Relaxed structures from a DFT study of the reaction Cl* + H* → HCl(g) (recombinative desorption; both atoms leave one Ge atom) with both atoms from the first of two neighbouring top atoms that aren't dimerised (GeH-Cl and GeH-H) on otherwise H-covered Ge(001)-2×1, strained by −3.0% in its plane

They can include metastable forms and reference structures, such as a clean host or a free molecule. Learned potentials proposed many of the starting structures, and made any amorphous part.

A slab (ClGe112H49), relaxed in r2SCAN+rVV10 with the first 64 atoms held:
162
Lattice="15.5209 0 0 0 15.5209 0 0 0 25" pbc="T T F"
H 1.94 0.792 6
H 5.82 0.792 6
H 9.701 0.792 6
H 13.581 0.792 6
H 1.94 3.088 6
H 5.82 3.088 6
H 9.701 3.088 6
H 13.581 3.088 6
H 1.94 4.672 6
H 5.82 4.672 6
H 9.701 4.672 6
H 13.581 4.672 6
H 1.94 6.968 6
H 5.82 6.968 6
H 9.701 6.968 6
H 13.581 6.968 6
H 1.94 8.552 6
H 5.82 8.552 6
H 9.701 8.552 6
H 13.581 8.552 6
H 1.94 10.849 6
H 5.82 10.849 6
H 9.701 10.849 6
H 13.581 10.849 6
H 1.94 12.433 6
H 5.82 12.433 6
H 9.701 12.433 6
H 13.581 12.433 6
H 1.94 14.729 6
H 5.82 14.729 6
H 9.701 14.729 6
H 13.581 14.729 6
Ge 1.94 1.94 7.026
Ge 5.82 1.94 7.026
Ge 9.701 1.94 7.026
Ge 13.581 1.94 7.026
Ge 1.94 5.82 7.026
Ge 5.82 5.82 7.026
Ge 9.701 5.82 7.026
Ge 13.581 5.82 7.026
Ge 1.94 9.701 7.026
Ge 5.82 9.701 7.026
Ge 9.701 9.701 7.026
Ge 13.581 9.701 7.026
Ge 1.94 13.581 7.026
Ge 5.82 13.581 7.026
Ge 9.701 13.581 7.026
Ge 13.581 13.581 7.026
Ge 0 1.94 8.47
Ge 3.88 1.94 8.47
Ge 7.76 1.94 8.47
Ge 11.641 1.94 8.47
Ge 0 5.82 8.47
Ge 3.88 5.82 8.47
Ge 7.76 5.82 8.47
Ge 11.641 5.82 8.47
Ge 0 9.701 8.47
Ge 3.88 9.701 8.47
Ge 7.76 9.701 8.47
Ge 11.641 9.701 8.47
Ge 0 13.581 8.47
Ge 3.88 13.581 8.47
Ge 7.76 13.581 8.47
Ge 11.641 13.581 8.47
Ge 3.912 0 9.911
Ge 7.73 0 9.91
Ge 11.671 0 9.909
Ge 15.492 0 9.909
Ge 3.9 3.876 9.899
Ge 7.747 3.885 9.918
Ge 11.653 3.884 9.917
Ge 15.499 3.876 9.898
Ge 3.909 7.76 9.91
Ge 7.719 7.761 9.908
Ge 11.679 7.76 9.909
Ge 15.491 7.76 9.906
Ge 3.9 11.645 9.899
Ge 7.747 11.637 9.918
Ge 11.653 11.637 9.917
Ge 15.499 11.645 9.898
Ge 1.941 0 11.278
Ge 9.701 0 11.278
Ge 1.938 3.878 11.277
Ge 9.7 3.919 11.331
Ge 1.938 7.76 11.276
Ge 9.698 7.761 11.263
Ge 1.939 11.642 11.277
Ge 9.7 11.602 11.331
Ge 5.823 0 11.432
Ge 13.581 0 11.427
Ge 5.811 3.859 11.397
Ge 13.588 3.86 11.396
Ge 5.816 7.761 11.434
Ge 13.586 7.76 11.428
Ge 5.811 11.662 11.397
Ge 13.588 11.66 11.396
Ge 1.941 1.94 12.679
Ge 9.702 1.943 12.685
Ge 1.937 5.819 12.676
Ge 9.708 5.89 12.745
Ge 9.707 9.631 12.746
Ge 1.938 9.702 12.676
Ge 1.941 13.581 12.679
Ge 9.702 13.579 12.685
Ge 5.822 1.943 12.914
Ge 13.582 1.94 12.907
Ge 5.806 5.783 12.878
Ge 13.591 5.784 12.869
Ge 5.806 9.739 12.878
Ge 13.59 9.736 12.869
Ge 5.821 13.579 12.913
Ge 13.582 13.58 12.907
Ge 0.096 1.941 14.246
Ge 3.784 1.942 14.249
Ge 0.085 5.814 14.232
Ge 3.783 5.818 14.238
Ge 0.085 9.707 14.231
Ge 3.783 9.704 14.239
Ge 0.095 13.58 14.246
Ge 3.784 13.578 14.25
Ge 7.861 1.945 14.255
Ge 11.548 1.941 14.251
Ge 7.818 5.783 14.255
Ge 11.6 5.82 14.25
Ge 7.817 9.739 14.255
Ge 11.6 9.701 14.251
Ge 7.861 13.577 14.255
Ge 11.548 13.579 14.251
Ge 0.695 3.884 15.549
Ge 0.683 7.76 15.528
Ge 3.157 7.761 15.534
Ge 0.696 11.637 15.549
Ge 0.699 0 15.551
Ge 3.18 0 15.553
Ge 8.463 0 15.559
Ge 10.944 0 15.557
Ge 3.176 3.884 15.552
Ge 8.476 3.874 15.582
Ge 10.956 3.887 15.558
Ge 7.398 7.761 15.572
Ge 3.176 11.637 15.553
Ge 8.475 11.648 15.582
Ge 10.956 11.634 15.559
Ge 11.797 7.76 15.655
H 5.895 7.761 15.896
H 13.203 7.76 16.268
H 10.778 7.76 16.787
H 0.118 -0.001 16.973
H 3.759 0.001 16.976
H 7.884 0 16.982
H 11.525 0 16.98
H 0.112 3.885 16.971
H 3.758 3.887 16.973
H 7.892 3.874 17
H 11.536 3.882 16.98
H 0.117 7.76 16.955
H 3.71 7.761 16.967
H 0.111 11.635 16.969
H 3.757 11.635 16.975
H 7.89 11.648 16.999
H 11.535 11.639 16.981
Cl 8.255 7.761 17.582

A slab (Ge112H48), relaxed in r2SCAN+rVV10 with the first 64 atoms held:
160
Lattice="15.5209 0 0 0 15.5209 0 0 0 25" pbc="T T F"
H 1.94 0.792 6
H 5.82 0.792 6
H 9.701 0.792 6
H 13.581 0.792 6
H 1.94 3.088 6
H 5.82 3.088 6
H 9.701 3.088 6
H 13.581 3.088 6
H 1.94 4.672 6
H 5.82 4.672 6
H 9.701 4.672 6
H 13.581 4.672 6
H 1.94 6.968 6
H 5.82 6.968 6
H 9.701 6.968 6
H 13.581 6.968 6
H 1.94 8.552 6
H 5.82 8.552 6
H 9.701 8.552 6
H 13.581 8.552 6
H 1.94 10.849 6
H 5.82 10.849 6
H 9.701 10.849 6
H 13.581 10.849 6
H 1.94 12.433 6
H 5.82 12.433 6
H 9.701 12.433 6
H 13.581 12.433 6
H 1.94 14.729 6
H 5.82 14.729 6
H 9.701 14.729 6
H 13.581 14.729 6
Ge 1.94 1.94 7.026
Ge 5.82 1.94 7.026
Ge 9.701 1.94 7.026
Ge 13.581 1.94 7.026
Ge 1.94 5.82 7.026
Ge 5.82 5.82 7.026
Ge 9.701 5.82 7.026
Ge 13.581 5.82 7.026
Ge 1.94 9.701 7.026
Ge 5.82 9.701 7.026
Ge 9.701 9.701 7.026
Ge 13.581 9.701 7.026
Ge 1.94 13.581 7.026
Ge 5.82 13.581 7.026
Ge 9.701 13.581 7.026
Ge 13.581 13.581 7.026
Ge 0 1.94 8.47
Ge 3.88 1.94 8.47
Ge 7.76 1.94 8.47
Ge 11.641 1.94 8.47
Ge 0 5.82 8.47
Ge 3.88 5.82 8.47
Ge 7.76 5.82 8.47
Ge 11.641 5.82 8.47
Ge 0 9.701 8.47
Ge 3.88 9.701 8.47
Ge 7.76 9.701 8.47
Ge 11.641 9.701 8.47
Ge 0 13.581 8.47
Ge 3.88 13.581 8.47
Ge 7.76 13.581 8.47
Ge 11.641 13.581 8.47
Ge 3.908 0 9.908
Ge 7.728 0 9.907
Ge 11.669 0 9.909
Ge 15.49 0 9.91
Ge 3.911 3.88 9.907
Ge 7.736 3.882 9.911
Ge 11.657 3.883 9.916
Ge 15.497 3.879 9.904
Ge 3.913 7.76 9.907
Ge 7.726 7.761 9.908
Ge 11.676 7.76 9.902
Ge 15.498 7.761 9.907
Ge 3.911 11.641 9.907
Ge 7.735 11.64 9.911
Ge 11.657 11.637 9.915
Ge 15.496 11.642 9.904
Ge 1.939 0 11.277
Ge 9.698 0 11.275
Ge 1.942 3.878 11.276
Ge 9.692 3.9 11.305
Ge 1.945 7.76 11.277
Ge 9.707 7.761 11.264
Ge 1.942 11.642 11.276
Ge 9.692 11.622 11.305
Ge 5.818 0 11.424
Ge 13.578 0 11.428
Ge 5.822 3.879 11.421
Ge 13.583 3.866 11.411
Ge 5.818 7.76 11.429
Ge 13.584 7.761 11.419
Ge 5.822 11.642 11.421
Ge 13.583 11.654 11.411
Ge 1.94 1.939 12.679
Ge 9.694 1.94 12.681
Ge 1.947 5.819 12.676
Ge 9.676 5.86 12.707
Ge 1.946 9.702 12.676
Ge 9.676 9.662 12.707
Ge 1.94 13.581 12.68
Ge 9.694 13.582 12.681
Ge 5.822 1.94 12.906
Ge 13.577 1.94 12.914
Ge 5.842 5.814 12.906
Ge 13.602 5.808 12.884
Ge 5.842 9.707 12.906
Ge 13.601 9.713 12.885
Ge 5.822 13.582 12.906
Ge 13.577 13.581 12.914
Ge 0.095 1.94 14.247
Ge 3.787 1.94 14.244
Ge 11.537 1.937 14.249
Ge 0.103 5.816 14.243
Ge 3.798 5.816 14.235
Ge 11.563 5.767 14.218
Ge 0.102 9.705 14.243
Ge 3.797 9.704 14.234
Ge 11.562 9.755 14.219
Ge 0.095 13.581 14.247
Ge 3.787 13.581 14.245
Ge 11.537 13.583 14.249
Ge 7.852 1.949 14.251
Ge 7.844 5.933 14.298
Ge 7.844 9.589 14.298
Ge 7.852 13.573 14.25
Ge 3.186 3.882 15.548
Ge 8.427 3.92 15.528
Ge 0.708 7.76 15.543
Ge 3.193 7.76 15.538
Ge 11.323 7.761 15.533
Ge 3.187 11.638 15.548
Ge 8.426 11.603 15.527
Ge 0.701 0 15.553
Ge 3.182 0 15.55
Ge 8.45 0 15.554
Ge 10.931 0 15.557
Ge 0.705 3.879 15.552
Ge 10.91 3.868 15.56
Ge 0.706 11.642 15.552
Ge 10.909 11.653 15.561
Ge 7.916 7.761 15.967
H 9.737 7.758 16.023
H 11.979 7.761 16.924
H 0.121 -0.001 16.975
H 3.761 0.001 16.974
H 7.875 -0.001 16.979
H 11.517 0.001 16.977
H 0.123 3.885 16.974
H 3.765 3.884 16.971
H 7.882 3.883 16.965
H 11.512 3.892 16.973
H 0.129 7.76 16.967
H 3.768 7.761 16.963
H 0.123 11.634 16.974
H 3.765 11.637 16.971
H 7.879 11.638 16.964
H 11.511 11.631 16.974
